Relaxed structures: Fm-3m CaF2(111) on Pnma GeSe(100)

4 cells of CaF2(111) on 3 of GeSe(100), with [10-1] along [010]; the film is strained by +3.2% and −1.4% in the plane and −0.7% along its normal. The learned potential PET-MAD placed the film on the substrate, for up to three pairs of terminations. DFT then relaxed up to 6 Å on each side of the interface, with the rest of the substrate held and the rest of the film rigid, and the same atoms of each slab alone.

The interface (24 Ca, 48 F, 30 Ge and 30 Se atoms), relaxed in r2SCAN+rVV10:
132
Lattice="3.7854 0 0 0 13.7133 0 0 0 57.6" pbc="T T F"
Ge 2.833 2.819 6.509
Ge 2.833 7.39 6.509
Ge 2.833 11.962 6.509
Se 0.943 4.536 6.721
Se 0.943 9.107 6.721
Se 0.943 13.678 6.721
Se 2.837 2.262 8.982
Se 2.837 6.833 8.982
Se 2.837 11.404 8.982
Ge 0.944 0.552 9.197
Ge 0.944 5.123 9.197
Ge 0.944 9.694 9.197
Ge 2.839 4.04 12.025
Ge 2.839 8.611 12.025
Ge 2.839 13.182 12.025
Se 0.946 2.337 12.293
Se 0.946 6.908 12.293
Se 0.946 11.479 12.293
Se 2.839 0.052 14.521
Se 2.839 4.623 14.521
Se 2.839 9.194 14.521
Ge 0.946 1.754 14.789
Ge 0.946 6.325 14.789
Ge 0.946 10.896 14.789
Ge 2.839 2.817 17.477
Ge 2.839 7.388 17.477
Ge 2.839 11.959 17.477
Se 0.946 4.519 17.745
Se 0.946 9.091 17.745
Se 0.946 13.662 17.745
Se 2.839 2.234 19.973
Se 2.839 6.805 19.973
Se 2.839 11.376 19.973
Ge 0.946 0.531 20.241
Ge 0.946 5.103 20.241
Ge 0.946 9.674 20.241
Ge 2.839 4.04 22.929
Ge 2.839 8.611 22.929
Ge 2.839 13.182 22.929
Se 0.946 2.337 23.197
Se 0.946 6.908 23.197
Se 0.946 11.479 23.197
Se 2.839 0.052 25.425
Se 2.839 4.623 25.425
Se 2.839 9.194 25.425
Ge 0.946 1.754 25.693
Ge 0.946 6.325 25.693
Ge 0.946 10.896 25.693
Ge 2.866 2.845 28.377
Ge 2.874 11.93 28.513
Se 0.974 4.561 28.581
Ge 2.874 7.342 28.64
Se 0.979 13.647 28.697
Se 0.981 9.066 28.842
Se 2.868 2.269 30.877
Se 2.879 11.43 31.022
Ge 0.975 0.567 31.147
Ge 0.981 4.932 31.12
Se 2.871 6.684 31.101
Ge 0.986 9.736 31.277
F 2.948 1.441 33.941
F 1.053 4.922 33.919
F 1.05 11.707 33.935
F 2.944 8.336 34.017
Ca 1.055 2.578 34.718
Ca 2.945 6.052 34.726
Ca 1.052 9.444 34.749
Ca 2.945 12.849 34.7
F 1.054 0.3 35.474
F 2.947 3.746 35.468
F 1.052 7.16 35.511
F 2.944 10.613 35.514
F 1.054 2.55 37.018
F 2.946 5.973 37.04
F 2.947 12.844 37.03
F 1.053 9.405 37.056
Ca 1.054 0.267 37.805
Ca 2.947 3.698 37.807
Ca 1.054 7.124 37.822
Ca 2.946 10.559 37.82
F 2.947 1.423 38.573
F 1.054 4.839 38.577
F 2.946 8.27 38.583
F 1.054 11.708 38.58
F 1.054 0.227 40.143
F 2.947 3.655 40.143
F 1.054 7.084 40.143
F 2.947 10.512 40.143
Ca 2.947 1.38 40.915
Ca 1.054 4.808 40.915
Ca 2.947 8.237 40.915
Ca 1.054 11.665 40.915
F 1.054 2.533 41.686
F 2.947 5.962 41.686
F 1.054 9.39 41.686
F 2.947 12.818 41.686
F 2.947 1.37 43.254
F 1.054 4.798 43.254
F 2.947 8.227 43.254
F 1.054 11.655 43.254
Ca 1.054 2.523 44.026
Ca 2.947 5.951 44.026
Ca 1.054 9.379 44.026
Ca 2.947 12.808 44.026
F 1.054 0.248 44.797
F 2.947 3.676 44.797
F 1.054 7.104 44.797
F 2.947 10.533 44.797
F 1.056 2.492 46.367
F 2.949 5.92 46.367
F 1.056 9.349 46.367
F 2.949 12.777 46.367
Ca 1.054 0.211 47.141
Ca 2.947 3.64 47.141
Ca 1.054 7.068 47.141
Ca 2.947 10.496 47.141
F 2.95 1.358 47.914
F 1.057 4.786 47.914
F 2.95 8.214 47.914
F 1.057 11.643 47.914
F 1.06 0.161 49.455
F 2.953 3.59 49.455
F 1.06 7.018 49.455
F 2.953 10.446 49.455
Ca 2.952 1.312 50.235
Ca 1.059 4.741 50.235
Ca 2.952 8.169 50.235
Ca 1.059 11.597 50.235
F 1.061 2.441 51.03
F 2.953 5.87 51.03
F 1.061 9.298 51.03
F 2.953 12.726 51.03

The strained slab of Fm-3m CaF2(111) alone (24 Ca and 48 F atoms), relaxed in r2SCAN+rVV10:
72
Lattice="3.7854 0 0 0 13.7133 0 0 0 30.24" pbc="T T F"
F 2.954 1.446 6.584
F 1.062 4.874 6.584
F 2.955 8.303 6.584
F 1.061 11.73 6.584
Ca 1.061 2.571 7.364
Ca 2.954 5.999 7.365
Ca 1.061 9.428 7.364
Ca 2.953 12.856 7.364
F 1.061 0.298 8.14
F 2.954 3.727 8.141
F 1.062 7.154 8.141
F 2.954 10.583 8.141
F 1.061 2.534 9.682
F 2.954 5.962 9.683
F 1.061 9.39 9.682
F 2.953 12.819 9.682
Ca 1.06 0.252 10.458
Ca 2.953 3.681 10.459
Ca 1.061 7.109 10.458
Ca 2.953 10.537 10.458
F 2.953 1.401 11.229
F 1.061 4.829 11.229
F 2.953 8.258 11.229
F 1.06 11.686 11.229
F 1.06 0.213 12.793
F 2.953 3.641 12.793
F 1.06 7.07 12.793
F 2.953 10.498 12.793
Ca 2.953 1.366 13.565
Ca 1.06 4.794 13.565
Ca 2.953 8.223 13.565
Ca 1.06 11.651 13.565
F 1.06 2.519 14.336
F 2.953 5.947 14.336
F 1.06 9.376 14.336
F 2.953 12.804 14.336
F 2.953 1.356 15.904
F 1.06 4.784 15.904
F 2.953 8.213 15.904
F 1.06 11.641 15.904
Ca 1.06 2.509 16.676
Ca 2.953 5.937 16.676
Ca 1.06 9.365 16.676
Ca 2.953 12.794 16.676
F 1.06 0.234 17.447
F 2.953 3.662 17.447
F 1.06 7.09 17.447
F 2.953 10.519 17.447
F 1.062 2.478 19.017
F 2.954 5.906 19.017
F 1.062 9.335 19.017
F 2.954 12.763 19.017
Ca 1.06 0.197 19.791
Ca 2.953 3.626 19.791
Ca 1.06 7.054 19.791
Ca 2.953 10.482 19.791
F 2.956 1.344 20.564
F 1.063 4.772 20.564
F 2.956 8.2 20.564
F 1.063 11.629 20.564
F 1.066 0.147 22.105
F 2.959 3.575 22.105
F 1.066 7.004 22.105
F 2.959 10.432 22.105
Ca 2.958 1.298 22.886
Ca 1.065 4.727 22.886
Ca 2.958 8.155 22.886
Ca 1.065 11.583 22.886
F 1.067 2.427 23.68
F 2.959 5.856 23.68
F 1.067 9.284 23.68
F 2.959 12.712 23.68
